Relaxed surfaces of ZnSnIn2N4 (Pmn21)

Miller indices refer to the conventional cell with roughly a = 6.9 Å, b = 6.0 Å, c = 5.6 Å. A slab's termination, or an adsorbate's site, needn't be the most stable one. Unless it was free, the lattice is the bulk crystal's, which may come from another functional.

A (110) slab (12 In, 24 N, 6 Sn and 6 Zn atoms), relaxed in r2SCAN:
48
Lattice="5.5982 0 0 0 9.1543 0 0 0 27.1614" pbc="T T F"
N 0.801 2.006 7.154
Zn 2.668 1.767 7.483
N 3.436 9.134 7.582
In 5.485 0.224 7.683
N 0.651 5.196 8.316
In 2.711 5.156 8.503
N 3.556 3.232 8.575
Sn 0.042 3.264 8.559
Sn 2.806 8.495 9.414
N 0.737 8.522 9.461
In 0.014 6.549 9.822
N 3.453 6.572 9.876
N 0.63 2.57 10.49
In 2.804 2.569 10.554
N 3.553 0.595 10.899
Zn 0.011 0.651 10.934
N 0.756 5.928 11.754
Zn 2.8 5.891 11.75
In 0.016 3.93 12.044
N 3.437 3.954 12.089
N 0.635 9.12 12.784
In 2.807 9.144 12.815
Sn 0.005 7.181 13.198
N 3.531 7.154 13.177
N 0.732 3.319 13.985
Sn 2.804 3.292 13.963
In 0.008 1.329 14.346
N 3.434 1.353 14.377
N 0.638 6.52 15.072
In 2.815 6.544 15.118
N 3.555 4.545 15.407
Zn 0.001 4.582 15.411
Zn 2.81 0.669 16.228
N 0.754 0.724 16.263
In 0.005 7.904 16.607
N 3.429 7.904 16.671
N 0.654 3.902 17.285
In 2.813 3.925 17.339
Sn 0.007 1.979 17.748
N 3.536 1.952 17.7
N 0.757 7.242 18.586
Sn 2.841 7.209 18.602
In 5.51 5.317 18.658
N 3.45 5.277 18.845
In 2.686 1.095 19.478
N 0.637 1.339 19.58
Zn 5.467 8.707 19.678
N 3.6 8.468 20.007

A (010) slab (8 In, 16 N, 4 Sn and 4 Zn atoms), relaxed in r2SCAN:
32
Lattice="5.5982 0 0 0 6.9149 0 0 0 24.308" pbc="T T F"
N 3.411 1.755 7.214
N 3.411 5.16 7.214
In 5.447 1.739 7.426
In 5.447 5.176 7.426
Sn 2.83 0 8.075
Zn 2.822 3.457 8.071
N 0.761 0 8.195
N 0.786 3.457 8.23
N 3.557 0 10.068
N 3.553 3.457 10.104
Zn 5.596 0 10.191
Sn 0.017 3.457 10.194
N 0.658 1.717 11.108
In 2.834 1.716 11.106
N 0.658 5.198 11.108
In 2.834 5.199 11.106
In 0.035 1.741 13.202
N 3.457 1.741 13.2
In 0.035 5.174 13.202
N 3.457 5.174 13.2
Sn 2.816 0 14.114
Zn 2.797 3.457 14.117
N 0.754 0 14.204
N 0.758 3.457 14.24
N 3.585 0 16.078
N 3.56 3.457 16.113
Zn 0.023 0 16.237
Sn 0.031 3.457 16.233
In 2.648 1.718 16.882
In 2.648 5.196 16.882
N 0.612 1.702 17.094
N 0.612 5.213 17.094

A (230) slab (24 In, 48 N, 12 Sn and 12 Zn atoms), relaxed in r2SCAN:
96
Lattice="5.5982 0 0 0 23.9642 0 0 0 26.4368" pbc="T T F"
N 0.809 2.494 7.116
N 3.444 0.426 7.191
In 5.485 0.653 7.321
Zn 2.672 2.185 7.41
Sn 0.044 3.488 8.715
N 3.559 3.457 8.73
N 0.647 5.438 8.811
N 3.429 9.558 8.845
Sn 2.836 23.326 8.83
N 0.803 11.626 8.91
N 0.764 23.422 8.885
In 2.706 5.36 8.989
In 5.476 9.777 9.011
N 3.429 21.388 9.018
Zn 2.674 11.327 9.173
In 5.467 21.549 9.172
N 3.558 0.416 10.532
N 0.639 2.443 10.479
In 2.815 2.413 10.537
In 0.01 6.522 10.523
Sn 2.8 8.527 10.491
N 3.554 12.53 10.548
Sn 0.039 12.563 10.543
Zn 0.013 0.493 10.605
N 3.446 6.546 10.571
N 0.73 8.538 10.553
Zn 2.825 20.386 10.626
N 0.648 14.505 10.714
N 3.409 18.462 10.737
N 0.785 20.468 10.757
In 2.71 14.428 10.888
In 5.451 18.579 10.936
Zn 0.003 9.505 12.235
N 3.55 9.456 12.196
In 0.037 3.51 12.257
N 3.45 3.532 12.294
N 0.751 5.543 12.291
Zn 2.791 5.499 12.254
N 0.628 11.474 12.29
N 0.657 23.438 12.308
In 2.839 23.433 12.317
In 2.811 11.465 12.356
Sn 2.808 17.524 12.438
N 3.548 21.412 12.386
Sn 0.017 21.471 12.448
In 0.006 15.494 12.48
N 3.445 15.536 12.524
N 0.742 17.508 12.525
N 3.541 6.467 13.912
N 0.646 8.438 13.913
Sn 2.817 2.503 13.988
Sn 0.009 6.45 13.999
In 2.805 8.48 13.957
In 0.04 0.541 14.12
N 3.456 0.536 14.129
N 0.749 2.563 14.051
In 0.012 12.51 14.081
N 3.427 12.5 14.147
N 3.55 18.432 14.145
N 0.651 20.442 14.143
N 0.751 14.518 14.241
Zn 2.802 14.47 14.202
Zn 5.59 18.475 14.183
In 2.836 20.464 14.18
In 2.652 5.395 15.501
In 5.509 9.547 15.549
N 3.584 3.506 15.68
N 0.609 5.512 15.7
N 3.447 9.47 15.723
Zn 0.026 3.588 15.81
Zn 2.812 23.482 15.832
N 0.755 11.445 15.888
Sn 2.839 11.412 15.894
Sn 0.001 15.447 15.946
N 3.529 15.437 15.884
N 0.646 17.428 15.866
In 2.809 17.453 15.914
In 0.016 21.562 15.9
N 0.759 23.558 15.905
N 3.438 21.531 15.957
In 2.668 2.426 17.265
Zn 5.473 12.647 17.264
N 0.63 2.586 17.419
In 2.677 14.197 17.425
In 5.505 18.615 17.448
N 3.602 12.348 17.527
Sn 0.037 0.648 17.607
N 3.563 0.552 17.552
N 0.63 14.416 17.592
N 3.446 18.537 17.626
N 0.76 20.517 17.707
Sn 2.843 20.486 17.722
Zn 5.471 21.79 19.027
In 2.686 23.321 19.116
N 0.645 23.548 19.246
N 3.608 21.48 19.321

A (210) slab (16 In, 32 N, 8 Sn and 8 Zn atoms), relaxed in r2SCAN:
64
Lattice="5.5982 0 0 0 13.8476 0 0 0 24.3823" pbc="T T F"
N 0.62 5.988 7.21
N 0.797 9.565 7.2
N 0.63 12.915 7.242
N 0.699 2.661 7.254
In 2.643 6.064 7.382
In 2.678 12.942 7.431
Sn 2.649 2.627 7.464
Zn 2.655 9.507 7.588
In 0.015 0.875 8.134
N 3.595 4.29 8.148
Zn 0.028 4.356 8.082
In 0.04 7.808 8.066
Sn 0.038 11.165 8.132
N 3.463 0.901 8.21
N 3.559 11.19 8.17
N 3.481 7.829 8.253
N 0.75 0.908 10.205
N 0.649 4.266 10.174
In 2.81 4.33 10.236
Sn 2.803 7.809 10.248
N 0.741 7.854 10.205
N 0.635 11.198 10.177
In 2.799 11.221 10.247
Zn 2.783 0.869 10.274
N 3.535 2.538 11.158
Sn 0.016 2.569 11.163
In 0.036 6.085 11.157
N 3.463 6.106 11.228
Zn 0.03 9.501 11.157
N 3.575 9.469 11.185
In 0.016 12.989 11.173
N 3.438 13.037 11.22
N 0.639 2.537 13.163
In 2.815 2.585 13.209
N 0.776 6.105 13.197
Zn 2.829 6.073 13.225
N 0.664 9.468 13.154
In 2.835 9.489 13.225
N 0.736 13.036 13.224
Sn 2.815 13.005 13.219
Zn 5.582 0.857 14.108
In 0 4.354 14.135
Sn 0.004 7.765 14.134
In 0.011 11.244 14.146
N 3.549 0.819 14.177
N 3.434 4.376 14.206
N 3.54 7.72 14.177
N 3.449 11.308 14.208
N 0.681 7.745 16.13
N 0.664 0.825 16.172
In 2.814 0.851 16.248
N 0.76 4.384 16.212
N 0.796 11.284 16.235
Sn 2.837 4.409 16.25
In 2.839 7.766 16.316
Zn 2.827 11.218 16.3
Zn 5.454 6.067 16.795
Sn 5.448 12.947 16.918
In 5.477 2.632 16.951
In 5.442 9.51 17.001
N 3.429 2.659 17.14
N 3.498 12.913 17.128
N 3.596 6.009 17.183
N 3.419 9.586 17.172
